Relaxed structures from a DFT study of an N vacancy near the interface of Si4O5N2 on Si(001)

They can include metastable forms and reference structures, such as a clean host or a free molecule. Learned potentials proposed many of the starting structures, and made any amorphous part.

A periodic cell (H6N21O54Si154, net moment 1 μB), relaxed in HSE06:
235
Lattice="11.5491 0 0 0 11.5491 0 -0.5436 -0.5228 28.8671" pbc="T T T"
O 11.107 7.343 0.283
O 0.405 11.348 0.324
O 3.31 11.324 0.346
Si 10.313 11.414 0.527
Si 9.295 3.827 0.577
O 5.18 6.009 0.608
Si 4.946 11.236 0.649
Si 2.162 3.573 0.693
Si 4.625 7.523 0.683
Si 5.121 3.269 0.839
Si 9.524 7.435 0.899
Si 2.322 7.584 1.033
Si 1.854 11.35 1.141
Si 9.594 1.786 1.828
O 5.586 8.056 1.88
Si 9.552 9.55 1.932
Si 5.473 5.215 2.049
Si 5.479 1.448 2.148
Si 1.812 5.538 2.055
Si 9.394 5.536 2.192
Si 1.85 1.824 2.258
Si 5.54 9.65 2.309
Si 1.825 9.415 2.385
Si 7.594 1.726 3.257
Si 11.367 1.855 3.434
Si 7.41 5.596 3.402
Si 11.402 5.567 3.426
Si 7.634 9.647 3.383
Si 3.664 5.559 3.525
Si 11.333 9.443 3.5
Si 3.705 1.714 3.655
Si 3.69 9.56 3.751
Si 7.512 3.65 4.732
Si 7.505 7.603 4.694
Si 7.594 -0.068 4.808
Si 11.355 7.498 4.813
Si 11.366 11.434 4.782
Si 3.709 3.683 4.927
Si 11.384 3.711 4.863
Si 3.703 7.51 4.887
Si 3.645 11.437 5.068
Si 9.407 7.529 6.134
Si 9.481 -0.109 6.191
Si 1.751 3.684 6.24
Si 5.658 3.672 6.217
Si 9.421 3.699 6.165
Si 1.735 7.531 6.189
Si 5.652 7.554 6.183
Si 5.671 11.422 6.219
Si 1.666 11.427 6.258
Si 9.42 5.629 7.54
Si 1.71 9.47 7.538
Si 9.443 9.476 7.507
Si 1.725 1.778 7.611
Si 5.635 1.764 7.59
Si 9.459 1.79 7.569
Si 1.747 5.628 7.58
Si 5.655 5.627 7.551
Si 5.626 9.479 7.55
Si 3.684 1.752 8.914
Si 7.542 1.758 8.943
Si 3.702 5.635 8.912
Si 7.537 5.631 8.95
Si 11.354 5.633 8.924
Si 3.653 9.495 8.866
Si 7.542 9.489 8.911
Si 11.356 9.484 8.901
Si 11.367 1.779 8.957
Si -0.175 -0.162 10.308
Si 3.662 -0.168 10.278
Si 7.526 -0.16 10.32
Si -0.175 3.697 10.289
Si 3.687 3.677 10.253
Si 7.523 3.682 10.272
Si -0.175 7.588 10.269
Si 3.662 7.598 10.25
Si 7.533 7.583 10.281
Si 9.438 3.647 11.612
Si 1.772 3.663 11.625
Si 5.598 3.685 11.623
Si 1.747 7.564 11.648
Si 9.464 7.61 11.627
Si 5.582 7.663 11.607
Si 1.764 -0.17 11.68
Si 5.566 -0.16 11.659
Si 9.458 -0.154 11.68
Si 9.482 5.616 12.835
Si 5.534 5.696 12.84
Si 1.743 1.761 13.046
Si 5.561 1.76 13.011
Si 9.442 1.764 13.049
Si 1.754 5.591 12.953
Si 1.8 9.465 13.075
Si 5.614 9.525 13.11
Si 9.447 9.497 13.074
Si 7.514 5.777 14.028
Si -0.213 5.442 14.242
Si 3.69 5.676 14.299
Si -0.184 1.718 14.43
Si 7.479 1.725 14.374
Si 3.666 1.819 14.424
Si -0.155 9.425 14.397
Si 3.708 9.462 14.522
Si 7.554 9.627 14.514
Si 7.328 3.863 15.273
Si -0.126 7.365 15.524
Si 7.531 7.543 15.58
Si 3.601 3.812 15.735
Si -0.192 -0.223 15.799
Si 3.718 -0.091 15.804
Si -0.268 3.619 15.827
Si 3.73 7.471 15.863
Si 7.612 -0.009 16.054
Si 9.059 3.858 16.742
Si 5.616 4.446 16.776
Si 9.485 7.072 16.768
Si 5.777 6.795 16.931
Si 1.683 6.874 16.923
Si 1.734 0.192 17.018
H 1.72 1.692 17.022
Si 1.697 4.371 17.062
Si 5.558 -0.026 17.298
N 9.29 5.422 17.414
Si 9.675 -0.033 17.472
O 8.284 2.756 17.763
O 1.37 7.824 18.233
O 5.325 10.121 18.179
O 6.024 3.951 18.321
N 5.632 1.348 18.426
N 9.765 7.628 18.405
O 9.487 10.225 18.435
O 10.224 1.109 18.549
O 6.277 6.969 18.49
Si 6.883 2.602 18.593
O 1.966 3.717 18.553
Si 9.689 6.008 18.948
Si 1.825 -0.047 19.355
Si 9.388 8.938 19.404
O 11.107 5.446 19.489
Si 4.399 9.95 19.524
N 3.54 -0.093 19.602
O 3.396 8.673 19.556
Si 1.792 8.37 19.687
Si 4.523 1.325 19.788
N 1.031 1.492 19.948
Si 7.131 7.075 19.865
Si 10.857 1.315 20.047
Si 1.906 3.045 20.032
N 7.793 8.679 19.976
O 7.381 2.336 20.1
N 8.469 5.932 20.12
N 1.177 9.991 20.052
N 3.465 2.522 20.575
O 1.334 7.107 20.689
O 10.364 9.031 20.749
O 7.543 -0.286 20.779
Si 0.423 5.708 20.84
O 5.396 9.72 20.769
O 10.614 -0.009 20.931
O 10.135 2.486 20.912
H 6.133 6.869 20.918
O 1.306 4.3 20.979
Si 6.996 9.76 21.017
Si 7.032 1.196 21.219
Si -0.103 10.185 21.189
N 5.353 1.162 21.334
Si 8.992 5.648 21.726
H 2.893 0.509 22.087
Si 3.868 1.603 22.072
N 10.72 5.88 22.056
O 8.627 4.159 22.234
Si 9.24 2.669 22.273
O 7.978 1.657 22.445
O 8.056 6.679 22.548
O 7.265 9.273 22.544
O 0.541 10.341 22.684
Si 7.186 7.83 23.264
O 5.608 7.421 23.386
O 3.95 2.028 23.645
O 10.149 2.448 23.582
Si 10.922 6.195 23.747
H 1.181 4.716 23.752
O 10.81 7.79 24.053
Si 1.002 10.877 24.174
H 7.06 4.413 24.289
N 0.813 5.463 24.324
O 2.503 -0.065 24.382
O 3.235 8.065 24.404
O 0.04 0.544 24.607
O 9.632 5.623 24.571
Si 4.727 7.512 24.742
N 7.832 7.834 24.831
Si 3.577 1.039 24.922
Si 10.492 1.667 24.949
N 7.106 4.96 25.137
N 0.876 9.486 25.172
Si 8.299 6.185 25.323
O 4.893 0.256 25.447
Si 10.887 8.762 25.352
O 4.649 6.057 25.484
O 9.79 9.937 25.463
O 9.22 0.938 25.632
Si 2.19 8.489 25.589
N 5.412 8.631 25.856
O 11.049 2.765 25.987
Si 1.301 5.542 25.972
Si 7.098 8.861 26.007
O 3.036 1.975 26.125
N 7.276 10.58 26.056
Si 5.789 5.133 26.216
O 1.732 7.075 26.234
Si 8.905 11.038 26.279
O 2.439 4.475 26.401
Si 5.915 -0.084 26.677
O 10.761 7.87 26.697
O 2.972 9.323 26.714
N 5.09 3.686 26.83
Si 3.39 3.307 27.018
N -0.044 5.243 27.023
Si 4.482 9.079 27.212
O 6.448 1.3 27.323
Si -0.448 3.605 27.359
O 7.683 8.311 27.423
O 6.503 5.911 27.474
Si 10.481 6.517 27.548
Si 7.95 6.689 27.637
N 5.109 10.523 27.912
O 9.235 11.037 27.865
Si 6.026 2.734 27.976
O 9.74 3.644 28.195
O 4.452 7.854 28.243
O 0.588 2.845 28.32
H 1.314 7.279 28.522
O 7.358 3.379 28.605
N 3.13 2.998 28.723

A periodic cell (H6N21O54Si154, net moment 1 μB), relaxed in HSE06:
235
Lattice="11.5491 0 0 0 11.5491 0 -0.5436 -0.5228 28.8671" pbc="T T T"
O 3.299 11.318 0.335
O 0.405 11.355 0.304
Si 9.297 3.856 0.522
Si 10.313 11.416 0.483
O 5.017 6.034 0.614
Si 4.939 11.255 0.629
Si 2.157 3.591 0.679
Si 4.486 7.56 0.663
Si 5.116 3.291 0.824
Si 9.415 7.422 0.925
Si 2.198 7.606 1.044
Si 1.846 11.361 1.13
Si 9.581 1.799 1.779
O 5.49 8.072 1.839
Si 9.572 9.555 1.918
Si 5.412 5.247 2.035
Si 5.468 1.468 2.13
Si 1.784 5.541 2.064
Si 1.841 1.839 2.24
Si 9.388 5.517 2.194
Si 5.525 9.661 2.285
Si 1.808 9.446 2.407
Si 7.587 1.731 3.231
Si 11.349 1.864 3.405
Si 7.38 5.599 3.376
Si 11.386 5.566 3.436
Si 7.627 9.635 3.355
Si 3.633 5.572 3.54
Si 11.322 9.461 3.515
Si 3.694 1.726 3.641
Si 3.689 9.576 3.751
Si 7.491 3.653 4.712
Si 7.498 7.6 4.681
Si 7.585 -0.07 4.781
Si 11.346 7.505 4.814
Si 11.348 11.455 4.779
Si 3.691 3.686 4.926
Si 11.364 3.704 4.858
Si 3.693 7.526 4.889
Si 3.636 11.454 5.063
Si 9.396 7.531 6.13
Si 9.464 -0.102 6.182
Si 1.733 3.683 6.237
Si 5.646 3.674 6.208
Si 9.401 3.701 6.155
Si 1.725 7.539 6.19
Si 5.647 7.557 6.178
Si 5.667 11.428 6.205
Si 1.654 -0.112 6.25
Si 5.651 5.628 7.545
Si 9.414 5.629 7.535
Si 1.702 9.48 7.534
Si 5.623 9.486 7.541
Si 9.437 9.481 7.5
Si 1.715 1.781 7.61
Si 5.631 1.766 7.583
Si 9.445 1.794 7.563
Si 1.739 5.63 7.575
Si 3.68 1.752 8.909
Si 7.535 1.76 8.941
Si 3.698 5.634 8.906
Si 7.533 5.631 8.946
Si 11.349 5.632 8.922
Si 3.65 9.499 8.858
Si 7.538 9.493 8.906
Si 11.35 9.488 8.898
Si 11.356 1.78 8.954
Si 3.686 3.677 10.25
Si 3.662 7.599 10.242
Si -0.178 -0.16 10.308
Si 3.661 -0.167 10.275
Si 7.526 -0.159 10.317
Si -0.176 3.696 10.29
Si 7.524 3.683 10.271
Si -0.176 7.589 10.266
Si 7.533 7.585 10.274
Si 9.438 3.646 11.615
Si 1.774 3.659 11.628
Si 5.599 3.684 11.619
Si 1.749 7.562 11.644
Si 9.463 7.61 11.624
Si 5.583 7.663 11.599
Si 1.765 -0.17 11.68
Si 5.566 -0.16 11.656
Si 9.456 -0.154 11.681
Si 9.484 5.617 12.836
Si 5.54 5.695 12.832
Si 5.567 1.759 13.009
Si 1.76 5.59 12.953
Si 1.752 1.756 13.055
Si 9.446 1.762 13.053
Si 1.807 9.462 13.073
Si 5.619 9.523 13.104
Si 9.451 9.495 13.073
Si 7.515 5.776 14.029
Si -0.208 5.444 14.242
Si 3.703 5.67 14.296
Si -0.179 1.711 14.436
Si 7.482 1.724 14.377
Si 3.682 1.808 14.432
Si -0.148 9.42 14.395
Si 3.718 9.454 14.52
Si 7.557 9.624 14.511
Si 7.334 3.862 15.276
Si -0.12 7.364 15.529
Si 7.533 7.542 15.579
Si 3.622 3.808 15.735
Si -0.178 -0.235 15.805
Si 3.744 -0.107 15.813
Si -0.259 3.621 15.824
Si 3.75 7.463 15.859
Si 7.621 -0.015 16.054
Si 9.07 3.864 16.741
Si 5.633 4.444 16.793
Si 9.486 7.077 16.771
Si 1.703 6.873 16.913
Si 1.757 0.191 17.013
H 1.739 1.69 17
Si 1.712 4.37 17.049
Si 5.794 6.795 16.952
Si 5.582 -0.049 17.322
N 9.288 5.428 17.415
Si 9.682 -0.042 17.471
O 8.303 2.753 17.757
O 1.418 7.832 18.221
O 5.374 10.116 18.236
O 6.047 3.941 18.335
N 5.65 1.344 18.423
N 9.75 7.637 18.407
O 10.249 1.111 18.524
O 1.986 3.711 18.535
O 6.3 6.982 18.507
O 9.454 10.233 18.45
Si 6.908 2.589 18.595
Si 9.691 6.013 18.951
Si 1.86 -0.048 19.348
Si 9.379 8.941 19.419
O 11.128 5.458 19.454
N 3.571 -0.102 19.623
O 3.435 8.67 19.592
Si 4.446 9.943 19.584
Si 1.827 8.372 19.68
Si 4.547 1.325 19.789
N 1.055 1.491 19.934
Si 7.14 7.066 19.897
Si 10.879 1.32 20.024
Si 1.929 3.044 20.015
N 7.804 8.666 20.042
N 1.198 9.99 20.023
O 7.423 2.289 20.089
N 8.484 5.929 20.133
N 3.488 2.53 20.56
O 1.359 7.106 20.671
O 10.387 9.031 20.738
Si 0.444 5.708 20.807
O 5.426 9.706 20.848
O 7.563 -0.314 20.859
O 10.623 -0.01 20.891
O 10.158 2.489 20.893
H 6.141 6.832 20.942
O 1.33 4.304 20.952
Si 7.03 9.73 21.122
Si 7.056 1.183 21.237
Si -0.084 10.193 21.152
N 5.376 1.177 21.335
Si 9.018 5.651 21.738
N 10.752 5.871 22.021
H 2.911 0.535 22.082
Si 3.887 1.626 22.064
O 8.639 4.157 22.214
Si 9.263 2.676 22.255
O 8.001 1.668 22.453
O 8.133 6.711 22.574
O 0.576 10.379 22.632
O 7.358 9.26 22.653
O 5.712 7.438 23.415
Si 7.302 7.809 23.39
O 3.962 2.06 23.634
O 10.179 2.456 23.559
H 1.37 4.92 23.65
Si 10.934 6.178 23.708
O 10.768 7.778 24.01
Si 1.029 10.895 24.125
N 0.851 5.502 24.291
O 2.526 -0.046 24.352
O 3.256 8.037 24.35
O 9.624 5.566 24.464
O 0.056 0.542 24.584
Si 4.748 7.495 24.706
H 7.437 4.293 24.784
Si 3.587 1.062 24.902
Si 10.51 1.667 24.923
N 7.886 7.773 25.02
N 0.891 9.476 25.069
O 4.696 5.985 25.332
Si 10.894 8.791 25.271
O 4.915 0.299 25.431
O 9.797 9.968 25.38
N 7.304 4.976 25.518
Si 2.199 8.491 25.521
O 9.22 0.951 25.596
Si 8.556 6.18 25.591
Si 1.332 5.564 25.942
N 5.378 8.611 25.855
O -0.479 2.746 25.973
N 7.272 10.583 26.038
O 3.026 1.98 26.11
Si 7.051 8.869 26.07
Si 5.765 5.151 26.246
O 1.8 7.088 26.231
Si 8.911 11.042 26.224
O 2.463 4.493 26.386
O 2.95 9.409 26.606
Si 5.923 -0.058 26.666
O 10.835 7.954 26.651
N 5.088 3.675 26.807
N -0.035 5.257 26.939
Si 3.385 3.308 27.001
Si 10.324 6.496 27.173
Si 4.422 9.127 27.174
O 6.478 1.312 27.331
Si -0.439 3.633 27.314
O 6.091 6.093 27.543
O 7.412 8.44 27.608
O 9.254 11.011 27.812
N 5.081 10.557 27.881
Si 6.03 2.75 27.962
Si 7.447 6.845 27.979
O 9.729 3.662 28.129
O 0.578 2.892 28.31
O 4.281 7.951 28.256
O 7.339 3.457 28.583
H 1.053 7.298 28.586
N 3.123 2.996 28.707
O 10.167 6.683 28.776

A periodic cell (H6N21O54Si154, charge -1), relaxed in HSE06:
235
Lattice="11.5491 0 0 0 11.5491 0 -0.5436 -0.5228 28.8671" pbc="T T T"
O 0.409 11.353 0.344
O 11.088 7.405 0.36
O 3.314 11.327 0.359
Si 9.299 3.827 0.594
O 5.168 6.005 0.618
Si 10.315 11.402 0.559
Si 2.159 3.57 0.698
Si 4.62 7.52 0.69
Si 4.952 11.23 0.654
Si 5.116 3.266 0.839
Si 9.451 7.462 0.89
Si 2.31 7.589 1.029
Si 1.858 11.351 1.156
Si 9.604 1.788 1.848
O 5.554 8.047 1.913
Si 9.57 9.541 1.967
Si 5.478 5.212 2.052
Si 1.81 5.542 2.057
Si 5.486 1.447 2.153
Si 9.409 5.56 2.189
Si 1.856 1.826 2.272
Si 5.544 9.646 2.32
Si 1.827 9.414 2.396
Si 7.601 1.726 3.267
Si 7.424 5.59 3.394
Si 11.401 5.562 3.428
Si 7.643 9.65 3.389
Si 11.374 1.856 3.453
Si 3.666 5.56 3.525
Si 11.34 9.462 3.52
Si 3.714 1.716 3.663
Si 3.692 9.566 3.759
Si 7.517 3.654 4.733
Si 7.508 7.601 4.687
Si 7.593 -0.069 4.816
Si 11.362 7.501 4.81
Si 11.385 11.441 4.805
Si 3.715 3.687 4.933
Si 11.4 3.716 4.873
Si 3.707 7.512 4.889
Si 3.649 11.442 5.079
Si 9.411 7.531 6.129
Si 9.486 -0.105 6.194
Si 5.665 3.675 6.22
Si 9.43 3.702 6.165
Si 1.738 7.534 6.19
Si 5.659 7.555 6.182
Si 5.675 11.426 6.228
Si 1.677 -0.11 6.28
Si 1.761 3.683 6.253
Si 9.425 5.633 7.538
Si 1.717 9.471 7.542
Si 9.448 9.477 7.505
Si 1.741 1.786 7.629
Si 5.639 1.769 7.596
Si 9.465 1.794 7.57
Si 1.754 5.633 7.583
Si 5.659 5.63 7.554
Si 5.63 9.479 7.552
Si 3.696 1.758 8.928
Si 7.548 1.763 8.945
Si 3.709 5.639 8.916
Si 7.542 5.636 8.949
Si 11.358 5.637 8.922
Si 3.66 9.497 8.869
Si 7.547 9.492 8.911
Si 11.36 9.487 8.899
Si 11.372 1.783 8.959
Si -0.17 -0.159 10.306
Si 3.669 -0.167 10.282
Si 7.531 -0.157 10.319
Si -0.171 3.703 10.287
Si 3.695 3.685 10.259
Si 7.527 3.687 10.273
Si -0.171 7.592 10.268
Si 3.668 7.602 10.254
Si 7.537 7.587 10.282
Si 1.775 3.669 11.623
Si 5.605 3.692 11.627
Si 9.442 3.651 11.61
Si 1.75 7.569 11.648
Si 9.469 7.615 11.626
Si 5.588 7.668 11.609
Si 1.768 -0.166 11.678
Si 5.572 -0.157 11.662
Si 9.463 -0.15 11.679
Si 9.488 5.62 12.832
Si 5.54 5.702 12.843
Si 1.744 1.767 13.04
Si 5.565 1.765 13.011
Si 9.446 1.769 13.045
Si 1.757 5.596 12.951
Si 1.803 9.47 13.074
Si 5.619 9.529 13.112
Si 9.451 9.502 13.072
Si 7.522 5.783 14.027
Si -0.209 5.444 14.24
Si 3.691 5.683 14.299
Si -0.181 1.723 14.426
Si 7.485 1.73 14.371
Si 3.665 1.827 14.417
Si -0.152 9.43 14.396
Si 3.709 9.468 14.521
Si 7.559 9.633 14.514
Si 7.332 3.868 15.267
Si -0.122 7.368 15.518
Si 7.539 7.548 15.576
Si 3.6 3.817 15.731
Si -0.194 -0.216 15.796
Si 3.713 -0.08 15.796
Si -0.266 3.622 15.826
Si 3.731 7.478 15.863
Si 7.615 -0.002 16.052
Si 9.061 3.861 16.739
Si 5.617 4.451 16.765
Si 9.492 7.074 16.765
Si 5.782 6.8 16.92
Si 1.682 6.878 16.921
Si 1.73 0.195 17.017
H 1.716 1.694 17.023
Si 1.699 4.373 17.064
Si 5.554 -0.012 17.283
N 9.3 5.424 17.406
Si 9.678 -0.027 17.474
O 8.282 2.76 17.759
O 5.313 10.126 18.145
O 1.358 7.831 18.225
O 6.022 3.958 18.311
N 5.629 1.355 18.418
N 9.779 7.628 18.399
O 9.502 10.223 18.426
O 6.288 6.967 18.474
O 10.221 1.112 18.556
Si 6.88 2.61 18.588
O 1.972 3.713 18.551
Si 9.698 6.007 18.944
Si 1.819 -0.045 19.355
Si 9.396 8.937 19.397
O 11.117 5.447 19.481
O 3.39 8.677 19.524
Si 4.39 9.955 19.492
N 3.535 -0.088 19.582
Si 1.788 8.373 19.68
Si 4.519 1.327 19.785
N 1.029 1.492 19.948
Si 7.138 7.073 19.855
N 7.794 8.682 19.949
Si 1.906 3.046 20.034
Si 10.855 1.313 20.057
O 7.372 2.35 20.095
N 8.475 5.929 20.106
N 1.177 9.992 20.054
N 3.463 2.52 20.577
O 7.54 -0.275 20.735
O 1.34 7.109 20.679
O 10.368 9.028 20.743
O 5.392 9.729 20.726
Si 0.421 5.712 20.843
O 10.617 -0.015 20.934
O 10.137 2.481 20.924
H 6.118 6.874 20.887
O 1.304 4.3 20.974
Si 6.99 9.771 20.978
Si 7.032 1.2 21.207
Si -0.1 10.179 21.199
N 5.353 1.157 21.325
Si 8.989 5.658 21.727
N 10.721 5.895 22.05
H 2.897 0.497 22.079
Si 3.87 1.593 22.074
O 8.624 4.159 22.21
Si 9.236 2.672 22.285
O 7.976 1.652 22.434
O 8.012 6.701 22.48
O 7.23 9.292 22.501
O 0.544 10.328 22.691
Si 7.153 7.849 23.227
O 5.577 7.427 23.37
O 3.956 2.009 23.645
O 10.135 2.441 23.596
H 1.063 4.622 23.845
Si 10.903 6.193 23.757
O 10.822 7.784 24.081
H 6.854 4.508 24.151
Si 1.002 10.863 24.19
O 2.504 -0.073 24.382
N 0.78 5.448 24.354
O 3.238 8.077 24.413
O 9.569 5.614 24.475
O 0.043 0.542 24.599
Si 4.728 7.513 24.753
N 7.825 7.864 24.757
Si 3.583 1.024 24.931
Si 10.496 1.662 24.967
N 7.026 4.967 25.034
N 0.883 9.479 25.192
Si 8.239 6.179 25.266
O 4.898 0.24 25.45
Si 10.897 8.737 25.4
O 4.635 6.074 25.52
O 9.809 9.924 25.503
Si 2.197 8.479 25.607
O 9.238 0.924 25.66
N 5.429 8.631 25.859
O -0.48 2.768 25.987
Si 1.278 5.535 26.009
Si 7.127 8.841 25.988
O 3.04 1.963 26.127
N 7.287 10.571 26.068
Si 5.797 5.134 26.218
O 1.75 7.059 26.238
Si 8.915 11.022 26.311
O 2.428 4.457 26.398
Si 5.927 -0.096 26.683
O 10.804 7.841 26.729
O 2.987 9.305 26.735
N 5.087 3.68 26.831
Si 3.39 3.303 27.017
N -0.038 5.237 27.086
Si 4.504 9.066 27.22
O 6.445 1.296 27.322
Si -0.448 3.598 27.374
O 7.749 8.263 27.368
O 6.557 5.834 27.49
Si 8.045 6.614 27.519
Si 10.434 6.506 27.626
N 5.116 10.518 27.921
O 9.232 11.035 27.899
Si 6.023 2.731 27.978
O 9.724 3.571 28.183
O 0.578 2.819 28.338
O 4.483 7.851 28.262
H 1.295 7.293 28.523
N 3.124 2.991 28.725
O 7.347 3.346 28.65

A periodic cell (H6N21O54Si154, charge -1), relaxed in HSE06:
235
Lattice="11.5491 0 0 0 11.5491 0 -0.5436 -0.5228 28.8671" pbc="T T T"
O 3.296 11.318 0.341
O 0.402 11.353 0.318
Si 9.312 3.867 0.517
Si 10.307 11.406 0.496
O 4.964 6.027 0.638
Si 4.939 11.254 0.617
Si 2.169 3.575 0.672
Si 4.472 7.565 0.659
Si 5.131 3.298 0.814
Si 9.34 7.407 0.818
Si 2.185 7.609 1.037
Si 1.844 11.356 1.136
Si 9.585 1.803 1.776
O 5.469 8.067 1.847
Si 9.567 9.517 1.887
Si 5.403 5.248 2.042
Si 5.472 1.471 2.121
Si 1.779 5.537 2.05
Si 1.846 1.835 2.246
Si 9.385 5.548 2.168
Si 5.526 9.659 2.276
Si 1.804 9.44 2.412
Si 7.59 1.732 3.226
Si 7.634 9.63 3.337
Si 11.349 1.864 3.404
Si 7.385 5.601 3.361
Si 11.376 5.567 3.417
Si 3.622 5.568 3.542
Si 11.306 9.459 3.498
Si 3.703 1.725 3.639
Si 3.691 9.576 3.747
Si 7.49 3.657 4.703
Si 7.497 7.6 4.67
Si 7.586 -0.076 4.769
Si 11.363 3.709 4.849
Si 11.346 7.505 4.801
Si 11.347 11.449 4.77
Si 3.687 3.684 4.928
Si 3.691 7.526 4.887
Si 3.638 11.453 5.061
Si 9.4 3.702 6.148
Si 9.396 7.53 6.121
Si 1.653 -0.113 6.245
Si 9.463 -0.104 6.175
Si 1.728 3.681 6.235
Si 5.647 3.675 6.203
Si 1.722 7.54 6.184
Si 5.649 7.556 6.171
Si 5.671 11.425 6.2
Si 5.651 5.628 7.542
Si 9.414 5.63 7.529
Si 1.702 9.479 7.531
Si 5.624 9.484 7.538
Si 9.437 9.479 7.494
Si 1.714 1.779 7.608
Si 5.631 1.765 7.578
Si 9.444 1.793 7.557
Si 1.739 5.63 7.571
Si 3.68 1.752 8.906
Si 7.535 1.76 8.938
Si 3.697 5.634 8.903
Si 7.533 5.632 8.943
Si 11.348 5.632 8.918
Si 3.651 9.499 8.856
Si 7.539 9.492 8.902
Si 11.349 9.488 8.895
Si 11.354 1.778 8.951
Si 3.686 3.677 10.248
Si 3.662 7.599 10.241
Si -0.179 -0.161 10.307
Si 3.662 -0.167 10.274
Si 7.526 -0.159 10.315
Si -0.177 3.696 10.287
Si 7.524 3.683 10.27
Si -0.176 7.589 10.263
Si 7.533 7.585 10.273
Si 9.438 3.646 11.614
Si 1.773 3.659 11.627
Si 5.599 3.684 11.619
Si 1.749 7.562 11.643
Si 9.464 7.61 11.624
Si 5.583 7.663 11.599
Si 1.765 -0.171 11.679
Si 5.567 -0.161 11.657
Si 9.456 -0.154 11.682
Si 9.485 5.618 12.837
Si 5.54 5.695 12.833
Si 5.568 1.76 13.01
Si 1.76 5.59 12.954
Si 1.751 1.756 13.055
Si 9.445 1.763 13.054
Si 1.806 9.461 13.074
Si 5.619 9.522 13.106
Si 9.451 9.495 13.075
Si 7.516 5.777 14.03
Si -0.208 5.446 14.245
Si 3.703 5.671 14.298
Si -0.18 1.712 14.438
Si 7.482 1.725 14.38
Si 3.682 1.809 14.434
Si -0.148 9.419 14.399
Si 3.717 9.454 14.523
Si 7.558 9.622 14.515
Si 7.336 3.865 15.28
Si -0.12 7.364 15.537
Si 7.538 7.54 15.585
Si 3.62 3.809 15.737
Si -0.179 -0.234 15.808
Si 3.742 -0.106 15.816
Si -0.26 3.621 15.827
Si 3.753 7.463 15.865
Si 7.62 -0.015 16.058
Si 9.071 3.866 16.749
Si 5.632 4.447 16.794
Si 9.488 7.073 16.785
Si 1.704 6.874 16.921
Si 1.755 0.191 17.019
H 1.738 1.69 16.999
Si 5.801 6.797 16.962
Si 1.711 4.372 17.055
Si 5.578 -0.048 17.327
N 9.295 5.425 17.428
Si 9.682 -0.042 17.478
O 8.297 2.752 17.755
O 1.422 7.833 18.227
O 5.367 10.116 18.237
O 6.044 3.941 18.334
N 5.645 1.346 18.423
N 9.751 7.636 18.415
O 9.456 10.23 18.45
O 10.248 1.116 18.524
O 1.984 3.71 18.537
O 6.313 6.978 18.51
Si 6.904 2.59 18.597
Si 9.693 6.012 18.97
Si 1.857 -0.047 19.357
Si 9.375 8.94 19.427
O 11.133 5.467 19.47
N 3.57 -0.1 19.623
O 3.433 8.673 19.598
Si 4.446 9.945 19.591
Si 1.826 8.371 19.692
Si 4.544 1.328 19.794
N 1.052 1.492 19.937
Si 7.144 7.062 19.915
Si 10.874 1.324 20.03
Si 1.925 3.048 20.022
N 7.799 8.669 20.043
N 1.196 9.991 20.024
O 7.42 2.295 20.089
N 8.486 5.927 20.145
N 3.487 2.534 20.56
O 1.358 7.109 20.68
O 10.387 9.032 20.74
O 7.558 -0.307 20.838
Si 0.437 5.712 20.837
O 10.614 -0.012 20.882
O 10.155 2.49 20.898
H 6.126 6.829 20.939
O 5.428 9.712 20.851
O 1.326 4.302 20.957
Si 7.035 9.736 21.131
Si 7.058 1.186 21.238
Si -0.087 10.196 21.157
N 5.376 1.183 21.335
Si 9.016 5.662 21.77
N 10.748 5.87 22.043
H 2.912 0.544 22.078
Si 3.889 1.634 22.07
O 8.622 4.156 22.205
Si 9.259 2.685 22.266
O 8.003 1.664 22.452
O 8.125 6.761 22.536
O 0.576 10.399 22.626
O 7.376 9.292 22.657
O 5.742 7.468 23.408
Si 7.337 7.84 23.419
O 3.965 2.064 23.637
O 10.183 2.458 23.561
H 1.157 4.707 23.736
Si 10.887 6.161 23.755
O 10.794 7.766 24.056
Si 1.037 10.9 24.126
O 2.539 -0.046 24.332
N 0.823 5.474 24.302
O 3.279 8.058 24.312
O 9.538 5.58 24.428
O 0.075 0.559 24.583
Si 4.764 7.5 24.688
H 7.411 4.34 24.756
Si 3.598 1.054 24.902
Si 10.522 1.677 24.932
N 7.919 7.819 25.029
N 0.911 9.48 25.054
O 4.702 5.982 25.291
Si 10.924 8.785 25.313
O 4.934 0.302 25.417
O 9.833 9.972 25.421
N 7.302 4.961 25.546
Si 2.223 8.491 25.49
O 9.24 0.952 25.606
Si 8.548 6.193 25.738
N 5.375 8.619 25.844
Si 1.37 5.546 25.935
O -0.464 2.768 25.968
N 7.282 10.597 26.037
O 3.026 1.947 26.119
Si 7.053 8.876 26.083
Si 5.755 5.158 26.247
O 1.852 7.071 26.182
Si 8.921 11.043 26.238
O 2.507 4.464 26.333
O 2.956 9.41 26.587
Si 5.935 -0.054 26.663
O 10.947 7.978 26.707
N 5.092 3.653 26.788
Si 3.401 3.287 26.989
N 0.072 5.246 27.011
Si 10.39 6.483 27.135
Si 4.426 9.129 27.164
O 6.486 1.311 27.337
Si -0.401 3.636 27.328
O 5.971 6.079 27.576
O 7.321 8.474 27.641
Si 7.415 6.814 27.815
O 9.25 11.028 27.829
Si 6.046 2.759 27.946
N 5.069 10.571 27.869
O 9.764 3.657 28.141
O 0.59 2.834 28.312
O 4.252 7.986 28.274
O 7.359 3.452 28.573
H 1.027 7.32 28.59
N 3.134 2.989 28.701
O 10.142 6.661 28.74
